Relaxed structures from a DFT study of an adlayer of atomic Si on Si-terminated HfSi(210) (axes b < c < a)

They can include metastable forms and reference structures, such as a clean host or a free molecule. Learned potentials proposed many of the starting structures, and made any amorphous part.

A slab (Hf24Si25), relaxed in rev-vdW-DF2 with the first 20 atoms held:
49
Lattice="11.48 0 0 -4.7718 9.3161 0 0 0 22.5" pbc="T T F"
Si 0.788 1.233 6
Si 4.815 4.577 6
Si -1.598 5.891 6
Si 2.429 9.235 6
Hf 9.566 1.217 6.156
Hf 3.223 2.393 6.156
Hf 7.18 5.875 6.156
Hf 0.837 7.051 6.156
Hf 6.514 2.595 6.669
Hf 0.172 3.771 6.669
Hf 4.129 7.253 6.669
Hf -2.214 8.428 6.669
Si 4.923 0.411 6.825
Si 8.95 3.754 6.825
Si 2.537 5.069 6.825
Si 6.564 8.412 6.825
Si 2.329 3.303 8.543
Si 7.395 4.618 8.543
Si -0.057 7.961 8.543
Si 5.009 9.276 8.543
Hf 7.077 0.01 8.69
Hf 0.734 1.107 8.763
Hf 4.69 4.589 8.759
Hf -1.651 5.768 8.767
Hf 4.032 1.341 9.242
Hf 9.177 2.487 9.248
Hf 1.636 5.957 9.221
Hf 6.812 7.139 9.245
Si 4.097 7.141 9.324
Si -2.315 8.425 9.348
Si 6.458 2.53 9.418
Si 0.067 3.752 9.359
Si 2.468 7.948 10.887
Hf 2.233 3.354 11.192
Hf 7.369 4.539 11.202
Hf -0.172 8.007 11.216
Hf 4.922 9.159 11.223
Si -0.175 2.065 11.342
Si 4.954 3.336 11.394
Si -2.536 6.738 11.356
Hf 1.584 0.088 11.633
Hf -0.809 4.734 11.635
Hf 6.752 1.13 11.711
Hf 4.302 5.961 11.679
Si 6.665 7.193 12.05
Si 3.969 1.216 12.062
Si 9.015 2.558 12.053
Si 1.583 5.883 12.1
Si 2.879 8.058 13.147

A slab (Hf24Si25), relaxed in rev-vdW-DF2 with the first 20 atoms held:
49
Lattice="11.48 0 0 -4.7718 9.3161 0 0 0 22.5" pbc="T T F"
Si 0.788 1.233 6
Si 4.815 4.577 6
Si -1.598 5.891 6
Si 2.429 9.235 6
Hf 9.566 1.217 6.156
Hf 3.223 2.393 6.156
Hf 7.18 5.875 6.156
Hf 0.837 7.051 6.156
Hf 6.514 2.595 6.669
Hf 0.172 3.771 6.669
Hf 4.129 7.253 6.669
Hf -2.214 8.428 6.669
Si 4.923 0.411 6.825
Si 8.95 3.754 6.825
Si 2.537 5.069 6.825
Si 6.564 8.412 6.825
Si 2.329 3.303 8.543
Si 7.395 4.618 8.543
Si -0.057 7.961 8.543
Si 5.009 9.276 8.543
Hf 0.738 1.105 8.754
Hf 4.676 4.606 8.753
Hf -1.65 5.769 8.764
Hf 2.296 9.273 8.753
Hf 4.038 1.346 9.239
Hf 9.174 2.488 9.253
Si 0.067 3.767 9.347
Hf 1.648 5.995 9.263
Hf 6.798 7.148 9.253
Si 6.449 2.53 9.359
Si 4.067 7.186 9.362
Si -2.298 8.422 9.352
Hf 2.184 3.3 11.186
Hf 7.364 4.533 11.195
Hf -0.14 8.003 11.185
Hf 4.977 9.194 11.188
Si -0.179 2.056 11.331
Si 4.938 3.339 11.342
Si -2.521 6.731 11.346
Si 2.571 8.002 11.336
Hf 1.597 0.09 11.627
Hf 6.729 1.248 11.63
Hf -0.777 4.737 11.647
Hf 4.396 5.956 11.69
Si 4.004 1.18 12.048
Si 9.03 2.547 12.069
Si 1.609 5.885 12.088
Si 6.694 7.234 12.075
Si 3.107 4.409 13.403

A slab (Hf24Si28), relaxed in rev-vdW-DF2 with the first 20 atoms held:
52
Lattice="11.48 0 0 -4.7718 9.3161 0 0 0 22.5" pbc="T T F"
Si 0.788 1.233 6
Si 4.815 4.577 6
Si -1.598 5.891 6
Si 2.429 9.235 6
Hf 9.566 1.217 6.156
Hf 3.223 2.393 6.156
Hf 7.18 5.875 6.156
Hf 0.837 7.051 6.156
Hf 6.514 2.595 6.669
Hf 0.172 3.771 6.669
Hf 4.129 7.253 6.669
Hf -2.214 8.428 6.669
Si 4.923 0.411 6.825
Si 8.95 3.754 6.825
Si 2.537 5.069 6.825
Si 6.564 8.412 6.825
Si 2.329 3.303 8.543
Si 7.395 4.618 8.543
Si -0.057 7.961 8.543
Si 5.009 9.276 8.543
Hf 7.076 0.002 8.706
Hf 4.683 4.592 8.75
Hf 0.733 1.101 8.755
Hf -1.65 5.777 8.758
Hf 9.165 2.487 9.244
Hf 1.626 5.969 9.232
Hf 4.025 1.332 9.251
Si 0.061 3.747 9.349
Hf 6.812 7.147 9.252
Si 4.086 7.152 9.325
Si 6.443 2.537 9.402
Si -2.312 8.431 9.394
Si 2.496 7.938 10.937
Hf 2.238 3.335 11.194
Hf 7.356 4.567 11.167
Hf -0.15 8.021 11.224
Hf 4.902 9.146 11.232
Si -0.16 2.095 11.261
Si -2.501 6.757 11.349
Si 4.965 3.321 11.376
Hf -0.784 4.751 11.626
Hf 1.543 0.104 11.738
Hf 6.781 1.183 11.728
Hf 4.319 5.925 11.676
Si 9.041 2.669 12.012
Si 6.68 7.155 11.966
Si 3.978 1.214 12.088
Si 1.6 5.826 12.101
Si 2.677 8.112 13.292
Si 11.037 0.182 13.714
Si 8.788 0.996 13.734
Si 5.013 7.469 13.785

A slab (Hf24Si28), relaxed in rev-vdW-DF2 with the first 20 atoms held:
52
Lattice="11.48 0 0 -4.7718 9.3161 0 0 0 22.5" pbc="T T F"
Si 0.788 1.233 6
Si 4.815 4.577 6
Si -1.598 5.891 6
Si 2.429 9.235 6
Hf 9.566 1.217 6.156
Hf 3.223 2.393 6.156
Hf 7.18 5.875 6.156
Hf 0.837 7.051 6.156
Hf 6.514 2.595 6.669
Hf 0.172 3.771 6.669
Hf 4.129 7.253 6.669
Hf -2.214 8.428 6.669
Si 4.923 0.411 6.825
Si 8.95 3.754 6.825
Si 2.537 5.069 6.825
Si 6.564 8.412 6.825
Si 2.329 3.303 8.543
Si 7.395 4.618 8.543
Si -0.057 7.961 8.543
Si 5.009 9.276 8.543
Hf 0.742 1.104 8.749
Hf 4.682 4.623 8.755
Hf -1.656 5.768 8.759
Hf 2.311 9.246 8.769
Hf 9.194 2.476 9.233
Hf 1.647 5.996 9.241
Hf 6.796 7.15 9.241
Hf 4.034 1.34 9.254
Si 6.483 2.495 9.348
Si 0.073 3.756 9.333
Si 4.077 7.175 9.408
Si -2.307 8.414 9.379
Si 4.922 3.3 11.116
Hf 2.184 3.309 11.183
Hf 7.396 4.529 11.215
Hf -0.119 7.907 11.16
Hf 4.99 9.197 11.191
Si -0.17 2.065 11.292
Si -2.529 6.74 11.377
Si 2.583 7.959 11.374
Hf -0.781 4.725 11.627
Hf 1.576 0.103 11.712
Hf 6.736 1.252 11.697
Hf 4.388 5.83 11.749
Si 4.054 1.042 11.96
Si 1.585 5.842 12.047
Si 6.662 7.251 12.03
Si 9.091 2.52 12.063
Si 6.053 3.712 13.289
Si 3.585 3.995 13.52
Si 2.594 1.825 13.709
Si 5.105 1.608 14.073

A slab (Hf24Si28), relaxed in rev-vdW-DF2 with the first 20 atoms held:
52
Lattice="11.48 0 0 -4.7718 9.3161 0 0 0 22.5" pbc="T T F"
Si 0.788 1.233 6
Si 4.815 4.577 6
Si -1.598 5.891 6
Si 2.429 9.235 6
Hf 9.566 1.217 6.156
Hf 3.223 2.393 6.156
Hf 7.18 5.875 6.156
Hf 0.837 7.051 6.156
Hf 6.514 2.595 6.669
Hf 0.172 3.771 6.669
Hf 4.129 7.253 6.669
Hf -2.214 8.428 6.669
Si 4.923 0.411 6.825
Si 8.95 3.754 6.825
Si 2.537 5.069 6.825
Si 6.564 8.412 6.825
Si 2.329 3.303 8.543
Si 7.395 4.618 8.543
Si -0.057 7.961 8.543
Si 5.009 9.276 8.543
Hf 4.692 4.657 8.692
Hf 2.303 9.247 8.746
Hf 0.737 1.111 8.752
Hf -1.65 5.773 8.767
Hf 4.028 1.299 9.223
Hf 9.195 2.483 9.244
Hf 1.642 5.995 9.235
Si 6.491 2.477 9.342
Si 0.067 3.769 9.348
Hf 6.785 7.149 9.267
Si 4.063 7.182 9.403
Si -2.318 8.419 9.392
Si 4.879 3.288 10.903
Hf 4.963 9.21 11.142
Hf 2.23 3.368 11.223
Hf 7.311 4.523 11.233
Hf -0.129 8.025 11.202
Si -0.127 2.105 11.298
Si 2.554 7.987 11.32
Si -2.529 6.744 11.362
Hf -0.775 4.769 11.626
Hf 1.573 0.115 11.71
Hf 4.363 5.81 11.732
Hf 6.743 1.292 11.75
Si 9.074 2.623 12.029
Si 6.634 7.226 12.04
Si 4.002 1.247 12.115
Si 1.587 5.897 12.067
Si 5.232 3.378 13.182
Si 4.712 7.688 13.62
Si 11.148 0.133 13.66
Si 8.853 0.774 13.738

A slab (Hf24Si28), relaxed in rev-vdW-DF2 with the first 20 atoms held:
52
Lattice="11.48 0 0 -4.7718 9.3161 0 0 0 22.5" pbc="T T F"
Si 0.788 1.233 6
Si 4.815 4.577 6
Si -1.598 5.891 6
Si 2.429 9.235 6
Hf 9.566 1.217 6.156
Hf 3.223 2.393 6.156
Hf 7.18 5.875 6.156
Hf 0.837 7.051 6.156
Hf 6.514 2.595 6.669
Hf 0.172 3.771 6.669
Hf 4.129 7.253 6.669
Hf -2.214 8.428 6.669
Si 4.923 0.411 6.825
Si 8.95 3.754 6.825
Si 2.537 5.069 6.825
Si 6.564 8.412 6.825
Si 2.329 3.303 8.543
Si 7.395 4.618 8.543
Si -0.057 7.961 8.543
Si 5.009 9.276 8.543
Hf 7.072 0.008 8.691
Hf -1.593 5.734 8.682
Hf 0.717 1.12 8.761
Hf 4.681 4.595 8.77
Hf 4.038 1.357 9.246
Hf 1.633 5.965 9.237
Hf 9.173 2.486 9.25
Si 4.075 7.145 9.327
Hf 6.765 7.158 9.251
Si -2.324 8.474 9.316
Si 6.455 2.537 9.4
Si 0.076 3.748 9.416
Si -2.587 6.687 10.869
Si 2.457 7.944 10.896
Hf 2.246 3.333 11.21
Hf 7.362 4.53 11.243
Hf 4.929 9.16 11.233
Si -0.139 2.079 11.345
Hf -0.233 7.976 11.253
Si 4.959 3.342 11.409
Hf 1.608 0.01 11.671
Hf 6.739 1.163 11.705
Hf -0.887 4.803 11.709
Hf 4.284 5.954 11.694
Si 3.97 1.232 12.071
Si 9.046 2.57 12.08
Si 1.573 5.792 12.089
Si 6.697 7.157 12.106
Si -2.335 6.929 13.146
Si 2.759 8.075 13.178
Si 8.754 0.819 13.774
Si 5.113 7.926 13.85

A slab (Hf24Si30), relaxed in rev-vdW-DF2 with the first 20 atoms held:
54
Lattice="11.48 0 0 -4.7718 9.3161 0 0 0 22.5" pbc="T T F"
Si 0.788 1.233 6
Si 4.815 4.577 6
Si -1.598 5.891 6
Si 2.429 9.235 6
Hf 9.566 1.217 6.156
Hf 3.223 2.393 6.156
Hf 7.18 5.875 6.156
Hf 0.837 7.051 6.156
Hf 6.514 2.595 6.669
Hf 0.172 3.771 6.669
Hf 4.129 7.253 6.669
Hf -2.214 8.428 6.669
Si 4.923 0.411 6.825
Si 8.95 3.754 6.825
Si 2.537 5.069 6.825
Si 6.564 8.412 6.825
Si 2.329 3.303 8.543
Si 7.395 4.618 8.543
Si -0.057 7.961 8.543
Si 5.009 9.276 8.543
Hf 4.686 4.637 8.691
Hf 2.3 9.295 8.691
Hf 0.729 1.114 8.757
Hf -1.657 5.772 8.758
Hf 4.015 1.309 9.226
Hf 1.629 5.967 9.226
Si 6.481 2.498 9.338
Hf 9.187 2.506 9.282
Si 4.095 7.156 9.338
Hf 6.801 7.164 9.282
Si 0.068 3.762 9.37
Si -2.318 8.42 9.37
Si 4.883 3.285 10.92
Si 2.497 7.943 10.92
Hf 2.219 3.378 11.224
Hf 7.314 4.475 11.249
Hf -0.167 8.037 11.224
Hf 4.928 9.133 11.249
Si -0.128 2.069 11.286
Si -2.514 6.727 11.286
Hf 1.582 0.054 11.695
Hf 6.699 1.183 11.679
Hf -0.803 4.713 11.694
Hf 4.313 5.841 11.679
Si 3.969 1.268 12.14
Si 9.058 2.466 12.051
Si 1.584 5.926 12.14
Si 6.672 7.124 12.051
Si 5.023 3.494 13.245
Si 2.638 8.153 13.245
Si 8.895 4.431 13.61
Si 6.509 9.089 13.611
Si 7.293 2.778 13.79
Si 4.907 7.436 13.79

A slab (Hf24Si30), relaxed in rev-vdW-DF2 with the first 20 atoms held:
54
Lattice="11.48 0 0 -4.7718 9.3161 0 0 0 22.5" pbc="T T F"
Si 0.788 1.233 6
Si 4.815 4.577 6
Si -1.598 5.891 6
Si 2.429 9.235 6
Hf 9.566 1.217 6.156
Hf 3.223 2.393 6.156
Hf 7.18 5.875 6.156
Hf 0.837 7.051 6.156
Hf 6.514 2.595 6.669
Hf 0.172 3.771 6.669
Hf 4.129 7.253 6.669
Hf -2.214 8.428 6.669
Si 4.923 0.411 6.825
Si 8.95 3.754 6.825
Si 2.537 5.069 6.825
Si 6.564 8.412 6.825
Si 2.329 3.303 8.543
Si 7.395 4.618 8.543
Si -0.057 7.961 8.543
Si 5.009 9.276 8.543
Hf 2.3 9.292 8.709
Hf 0.72 1.125 8.766
Hf 4.685 4.589 8.756
Hf -1.655 5.777 8.766
Hf 4.031 1.358 9.225
Hf 1.647 5.979 9.233
Hf 9.189 2.472 9.26
Si 4.089 7.143 9.342
Hf 6.804 7.149 9.295
Si 6.451 2.522 9.375
Si 0.072 3.794 9.395
Si -2.316 8.472 9.362
Si 2.497 7.966 10.973
Si -2.591 6.757 11.144
Si -0.147 2.124 11.248
Hf 2.262 3.346 11.194
Hf 7.329 4.522 11.172
Hf -0.148 8.009 11.25
Hf 4.906 9.186 11.172
Si 4.959 3.328 11.32
Hf 1.608 0.134 11.744
Hf 6.786 1.199 11.719
Hf -0.854 4.833 11.76
Hf 4.349 5.942 11.754
Si 9.062 2.623 12.022
Si 1.63 5.82 12.049
Si 4.028 1.278 12.061
Si 6.639 7.317 12.114
Si 3.029 8.013 13.249
Si -1.674 7.461 13.318
Si 11.115 0.708 13.441
Si 8.57 5.436 13.482
Si 6.239 5.474 13.634
Si 8.799 0.92 13.716

A slab (Hf24Si30), relaxed in rev-vdW-DF2 with the first 20 atoms held:
54
Lattice="11.48 0 0 -4.7718 9.3161 0 0 0 22.5" pbc="T T F"
Si 0.788 1.233 6
Si 4.815 4.577 6
Si -1.598 5.891 6
Si 2.429 9.235 6
Hf 9.566 1.217 6.156
Hf 3.223 2.393 6.156
Hf 7.18 5.875 6.156
Hf 0.837 7.051 6.156
Hf 6.514 2.595 6.669
Hf 0.172 3.771 6.669
Hf 4.129 7.253 6.669
Hf -2.214 8.428 6.669
Si 4.923 0.411 6.825
Si 8.95 3.754 6.825
Si 2.537 5.069 6.825
Si 6.564 8.412 6.825
Si 2.329 3.303 8.543
Si 7.395 4.618 8.543
Si -0.057 7.961 8.543
Si 5.009 9.276 8.543
Hf 4.694 4.61 8.743
Hf 2.309 9.268 8.743
Hf 0.743 1.113 8.751
Hf -1.643 5.771 8.751
Hf 9.177 2.488 9.236
Hf 6.791 7.146 9.236
Hf 4.031 1.333 9.256
Hf 1.645 5.991 9.257
Si 6.457 2.512 9.384
Si 0.075 3.762 9.378
Si 4.071 7.17 9.384
Si -2.311 8.42 9.377
Hf 2.249 3.304 11.163
Hf 7.402 4.547 11.195
Hf -0.137 7.963 11.162
Hf 5.016 9.205 11.195
Si -0.166 2.082 11.277
Si 5.013 3.335 11.29
Si -2.551 6.74 11.277
Si 2.627 7.993 11.289
Hf 1.637 0.14 11.725
Hf 6.803 1.223 11.713
Hf -0.749 4.798 11.727
Hf 4.417 5.882 11.712
Si 4.105 1.18 12.01
Si 1.719 5.838 12.011
Si 9.087 2.567 12.074
Si 6.701 7.225 12.073
Si 0.934 3.96 13.673
Si 3.308 4.317 13.681
Si -1.453 8.621 13.673
Si 0.922 8.973 13.681
Si 2.531 2.051 13.766
Si 0.144 6.709 13.764

A slab (Hf24Si30), relaxed in rev-vdW-DF2 with the first 20 atoms held:
54
Lattice="11.48 0 0 -4.7718 9.3161 0 0 0 22.5" pbc="T T F"
Si 0.788 1.233 6
Si 4.815 4.577 6
Si -1.598 5.891 6
Si 2.429 9.235 6
Hf 9.566 1.217 6.156
Hf 3.223 2.393 6.156
Hf 7.18 5.875 6.156
Hf 0.837 7.051 6.156
Hf 6.514 2.595 6.669
Hf 0.172 3.771 6.669
Hf 4.129 7.253 6.669
Hf -2.214 8.428 6.669
Si 4.923 0.411 6.825
Si 8.95 3.754 6.825
Si 2.537 5.069 6.825
Si 6.564 8.412 6.825
Si 2.329 3.303 8.543
Si 7.395 4.618 8.543
Si -0.057 7.961 8.543
Si 5.009 9.276 8.543
Hf 0.736 1.113 8.75
Hf -1.649 5.766 8.749
Hf 4.694 4.592 8.75
Hf 2.292 9.294 8.751
Hf 4.031 1.339 9.219
Hf 9.182 2.493 9.23
Hf 1.635 6.012 9.189
Hf 6.798 7.136 9.28
Si 4.088 7.18 9.31
Si -2.316 8.42 9.345
Si 6.457 2.517 9.403
Si 0.074 3.768 9.374
Si 2.591 7.988 11.144
Hf 2.267 3.323 11.228
Hf -0.175 7.996 11.223
Hf 5.014 9.232 11.201
Si -0.137 2.103 11.34
Si 4.974 3.284 11.32
Hf 7.373 4.511 11.261
Si -2.548 6.743 11.267
Hf 1.6 0.091 11.632
Hf 4.369 5.895 11.602
Hf 6.753 1.194 11.749
Hf -0.799 4.762 11.715
Si 1.634 5.89 11.815
Si 3.963 1.224 12.013
Si 9.059 2.558 12.04
Si 6.692 7.291 12.143
Si 3.858 8.235 13.352
Si 1.423 8.456 13.467
Si 2.49 4.695 13.646
Si 6.313 5.348 13.573
Si 0.309 6.352 13.732
Si 4.268 6.145 14.407

A slab (Hf24Si32), relaxed in rev-vdW-DF2 with the first 20 atoms held:
56
Lattice="11.48 0 0 -4.7718 9.3161 0 0 0 22.5" pbc="T T F"
Si 0.788 1.233 6
Si 4.815 4.577 6
Si -1.598 5.891 6
Si 2.429 9.235 6
Hf 9.566 1.217 6.156
Hf 3.223 2.393 6.156
Hf 7.18 5.875 6.156
Hf 0.837 7.051 6.156
Hf 6.514 2.595 6.669
Hf 0.172 3.771 6.669
Hf 4.129 7.253 6.669
Hf -2.214 8.428 6.669
Si 4.923 0.411 6.825
Si 8.95 3.754 6.825
Si 2.537 5.069 6.825
Si 6.564 8.412 6.825
Si 2.329 3.303 8.543
Si 7.395 4.618 8.543
Si -0.057 7.961 8.543
Si 5.009 9.276 8.543
Hf 0.734 1.108 8.75
Hf 4.677 4.636 8.726
Hf -1.652 5.766 8.75
Hf 2.291 9.294 8.726
Hf 4.035 1.338 9.229
Hf 9.173 2.476 9.247
Hf 1.649 5.996 9.229
Hf 6.787 7.134 9.247
Si 6.452 2.531 9.329
Si 0.063 3.767 9.35
Si 4.066 7.189 9.329
Si -2.323 8.425 9.35
Si 4.887 3.305 11.096
Si 2.502 7.963 11.096
Hf 2.204 3.365 11.244
Hf -0.182 8.023 11.244
Si -0.147 2.086 11.275
Hf 7.309 4.528 11.263
Si -2.533 6.744 11.275
Hf 4.923 9.186 11.263
Hf 1.588 0.1 11.637
Hf 6.7 1.253 11.638
Hf -0.798 4.758 11.637
Hf 4.314 5.911 11.638
Si 3.949 1.213 12.016
Si 9.078 2.629 12.044
Si 1.563 5.871 12.016
Si 6.692 7.287 12.044
Si 5.865 3.167 13.428
Si 3.48 7.826 13.428
Si 3.562 3.881 13.562
Si 1.177 8.539 13.562
Si 8.79 0.896 13.661
Si 6.404 5.553 13.661
Si 6.663 1.265 14.556
Si 4.277 5.923 14.555

A slab (Hf24Si32), relaxed in rev-vdW-DF2 with the first 20 atoms held:
56
Lattice="11.48 0 0 -4.7718 9.3161 0 0 0 22.5" pbc="T T F"
Si 0.788 1.233 6
Si 4.815 4.577 6
Si -1.598 5.891 6
Si 2.429 9.235 6
Hf 9.566 1.217 6.156
Hf 3.223 2.393 6.156
Hf 7.18 5.875 6.156
Hf 0.837 7.051 6.156
Hf 6.514 2.595 6.669
Hf 0.172 3.771 6.669
Hf 4.129 7.253 6.669
Hf -2.214 8.428 6.669
Si 4.923 0.411 6.825
Si 8.95 3.754 6.825
Si 2.537 5.069 6.825
Si 6.564 8.412 6.825
Si 2.329 3.303 8.543
Si 7.395 4.618 8.543
Si -0.057 7.961 8.543
Si 5.009 9.276 8.543
Hf 4.69 4.613 8.714
Hf 2.296 9.281 8.715
Hf 0.725 1.119 8.757
Hf -1.643 5.763 8.751
Hf 4.027 1.337 9.241
Hf 9.187 2.479 9.25
Hf 1.632 5.974 9.242
Hf 6.794 7.148 9.25
Si 4.077 7.148 9.331
Si 6.473 2.491 9.365
Si 0.067 3.769 9.4
Si -2.323 8.453 9.366
Si 4.878 3.31 11.036
Si 2.506 7.933 10.988
Si -2.562 6.719 11.103
Hf 2.221 3.329 11.216
Hf 7.308 4.513 11.191
Hf 4.909 9.131 11.234
Si -0.155 2.085 11.267
Hf -0.163 8.004 11.251
Hf -0.836 4.805 11.741
Hf 4.324 5.87 11.668
Hf 1.572 0.071 11.75
Hf 6.782 1.218 11.767
Si 6.667 7.222 11.943
Si 9.082 2.618 12.003
Si 3.977 1.237 12.073
Si 1.635 5.819 12.113
Si 5.652 3.215 13.301
Si -1.734 7.393 13.283
Si 2.672 7.959 13.376
Si 8.745 5.243 13.63
Si 11.056 0.211 13.71
Si 8.815 1.03 13.734
Si 6.399 5.439 13.744
Si 5.064 7.48 13.887

A slab (Hf24Si32), relaxed in rev-vdW-DF2 with the first 20 atoms held:
56
Lattice="11.48 0 0 -4.7718 9.3161 0 0 0 22.5" pbc="T T F"
Si 0.788 1.233 6
Si 4.815 4.577 6
Si -1.598 5.891 6
Si 2.429 9.235 6
Hf 9.566 1.217 6.156
Hf 3.223 2.393 6.156
Hf 7.18 5.875 6.156
Hf 0.837 7.051 6.156
Hf 6.514 2.595 6.669
Hf 0.172 3.771 6.669
Hf 4.129 7.253 6.669
Hf -2.214 8.428 6.669
Si 4.923 0.411 6.825
Si 8.95 3.754 6.825
Si 2.537 5.069 6.825
Si 6.564 8.412 6.825
Si 2.329 3.303 8.543
Si 7.395 4.618 8.543
Si -0.057 7.961 8.543
Si 5.009 9.276 8.543
Hf 0.731 1.111 8.738
Hf 4.693 4.615 8.737
Hf 2.298 9.295 8.733
Hf -1.648 5.769 8.759
Hf 4.027 1.344 9.238
Si 6.471 2.516 9.35
Hf 9.177 2.474 9.255
Hf 1.631 5.983 9.252
Hf 6.779 7.127 9.25
Si 4.068 7.171 9.335
Si -2.329 8.423 9.331
Si 0.052 3.768 9.376
Si 4.916 3.279 11.107
Si 2.528 7.949 11.054
Hf 2.235 3.352 11.193
Hf 7.327 4.527 11.248
Si -2.555 6.749 11.25
Hf -0.187 8.033 11.228
Hf 4.982 9.184 11.228
Si -0.121 2.106 11.27
Hf 1.57 0.087 11.607
Hf 4.349 5.868 11.634
Hf 6.721 1.201 11.699
Hf -0.77 4.818 11.732
Si 3.919 1.228 12.04
Si 9.104 2.634 12.064
Si 1.68 5.844 12.091
Si 6.714 7.233 12.083
Si 3.646 7.818 13.298
Si 3.759 3.459 13.428
Si 6.16 3.305 13.471
Si -0.021 6.581 13.64
Si 8.894 0.891 13.668
Si 1.366 8.517 13.651
Si 6.141 5.664 13.852
Si 6.789 1.299 14.625

A slab (Hf24Si32), relaxed in rev-vdW-DF2 with the first 20 atoms held:
56
Lattice="11.48 0 0 -4.7718 9.3161 0 0 0 22.5" pbc="T T F"
Si 0.788 1.233 6
Si 4.815 4.577 6
Si -1.598 5.891 6
Si 2.429 9.235 6
Hf 9.566 1.217 6.156
Hf 3.223 2.393 6.156
Hf 7.18 5.875 6.156
Hf 0.837 7.051 6.156
Hf 6.514 2.595 6.669
Hf 0.172 3.771 6.669
Hf 4.129 7.253 6.669
Hf -2.214 8.428 6.669
Si 4.923 0.411 6.825
Si 8.95 3.754 6.825
Si 2.537 5.069 6.825
Si 6.564 8.412 6.825
Si 2.329 3.303 8.543
Si 7.395 4.618 8.543
Si -0.057 7.961 8.543
Si 5.009 9.276 8.543
Hf 0.744 1.107 8.721
Hf -1.642 5.765 8.721
Hf 4.689 4.596 8.773
Hf 2.303 9.254 8.773
Hf 9.186 2.487 9.223
Hf 6.8 7.145 9.223
Hf 4.026 1.344 9.269
Hf 1.641 6.002 9.269
Si 6.475 2.491 9.388
Si 0.067 3.794 9.35
Si 4.09 7.149 9.388
Si -2.319 8.452 9.35
Si -0.196 2.024 11.039
Si -2.582 6.682 11.039
Hf 2.201 3.305 11.18
Si 4.913 3.3 11.167
Hf -0.185 7.963 11.18
Si 2.527 7.958 11.167
Hf 7.363 4.504 11.251
Hf 4.977 9.162 11.251
Hf 1.586 0.1 11.735
Hf -0.8 4.758 11.735
Hf 6.748 1.198 11.777
Hf 4.363 5.856 11.777
Si 4.028 1.164 12.018
Si 9.088 2.542 12.035
Si 1.642 5.822 12.018
Si 6.702 7.2 12.035
Si 0.319 2.746 13.247
Si -2.066 7.404 13.247
Si 6.006 3.628 13.338
Si 3.621 8.286 13.338
Si 3.647 3.997 13.595
Si 1.261 8.655 13.595
Si 2.523 1.93 13.791
Si 0.138 6.588 13.791

A slab (Hf24Si34), relaxed in rev-vdW-DF2 with the first 20 atoms held:
58
Lattice="11.48 0 0 -4.7718 9.3161 0 0 0 22.5" pbc="T T F"
Si 0.788 1.233 6
Si 4.815 4.577 6
Si -1.598 5.891 6
Si 2.429 9.235 6
Hf 9.566 1.217 6.156
Hf 3.223 2.393 6.156
Hf 7.18 5.875 6.156
Hf 0.837 7.051 6.156
Hf 6.514 2.595 6.669
Hf 0.172 3.771 6.669
Hf 4.129 7.253 6.669
Hf -2.214 8.428 6.669
Si 4.923 0.411 6.825
Si 8.95 3.754 6.825
Si 2.537 5.069 6.825
Si 6.564 8.412 6.825
Si 2.329 3.303 8.543
Si 7.395 4.618 8.543
Si -0.057 7.961 8.543
Si 5.009 9.276 8.543
Hf 0.725 1.117 8.744
Hf 4.688 4.622 8.74
Hf -1.623 5.751 8.731
Hf 2.297 9.287 8.74
Hf 4.029 1.354 9.217
Hf 9.179 2.477 9.249
Hf 6.793 7.138 9.224
Hf 1.637 5.985 9.27
Si 4.071 7.18 9.341
Si -2.327 8.469 9.313
Si 6.463 2.518 9.35
Si 0.072 3.756 9.397
Si -2.56 6.749 11.026
Si 4.924 3.305 11.144
Si 2.536 7.939 11.099
Hf 2.249 3.332 11.238
Hf -0.157 8.021 11.21
Hf 4.928 9.208 11.245
Si -0.111 2.094 11.307
Hf 7.362 4.54 11.269
Hf 1.579 0.031 11.663
Hf 6.695 1.221 11.685
Hf -0.803 4.84 11.726
Hf 4.379 5.897 11.658
Si 3.929 1.204 11.997
Si 6.63 7.288 11.951
Si 9.098 2.616 12.064
Si 1.671 5.814 12.074
Si -2.736 6.81 13.44
Si 3.658 7.893 13.432
Si 5.943 3.218 13.479
Si 3.635 3.901 13.555
Si 1.361 8.499 13.607
Si 8.863 0.966 13.736
Si 6.557 5.579 13.748
Si -0.009 6.559 13.676
Si 6.7 1.267 14.619
Si 4.361 5.947 14.567

A slab (Hf24Si34), relaxed in rev-vdW-DF2 with the first 20 atoms held:
58
Lattice="11.48 0 0 -4.7718 9.3161 0 0 0 22.5" pbc="T T F"
Si 0.788 1.233 6
Si 4.815 4.577 6
Si -1.598 5.891 6
Si 2.429 9.235 6
Hf 9.566 1.217 6.156
Hf 3.223 2.393 6.156
Hf 7.18 5.875 6.156
Hf 0.837 7.051 6.156
Hf 6.514 2.595 6.669
Hf 0.172 3.771 6.669
Hf 4.129 7.253 6.669
Hf -2.214 8.428 6.669
Si 4.923 0.411 6.825
Si 8.95 3.754 6.825
Si 2.537 5.069 6.825
Si 6.564 8.412 6.825
Si 2.329 3.303 8.543
Si 7.395 4.618 8.543
Si -0.057 7.961 8.543
Si 5.009 9.276 8.543
Hf 0.718 1.118 8.748
Hf 4.689 4.614 8.733
Hf -1.626 5.75 8.703
Hf 2.302 9.277 8.739
Hf 9.18 2.469 9.228
Hf 6.788 7.158 9.207
Hf 4.038 1.346 9.274
Hf 1.641 5.986 9.262
Si 4.086 7.157 9.347
Si -2.322 8.47 9.334
Si 6.473 2.512 9.355
Si 0.056 3.757 9.388
Si -2.597 6.715 10.935
Si 4.945 3.281 11.137
Si 2.535 7.939 11.08
Hf 2.232 3.286 11.182
Hf -0.194 7.934 11.22
Hf 5.006 9.164 11.235
Si -0.126 2.089 11.273
Hf 7.363 4.536 11.314
Hf 6.754 1.201 11.67
Hf -0.859 4.82 11.729
Hf 4.338 5.848 11.669
Hf 1.601 0.042 11.753
Si 9.106 2.583 12.048
Si 1.629 5.77 12.004
Si 6.674 7.172 12.046
Si 4.04 1.137 12.052
Si -2.449 6.921 13.258
Si 3.624 8.011 13.324
Si 6.148 3.377 13.425
Si 2.353 1.84 13.623
Si 3.771 3.697 13.558
Si 1.262 8.592 13.558
Si 8.924 1.014 13.824
Si 0.18 6.457 13.826
Si 2.865 5.885 14.176
Si 6.675 1.337 14.558
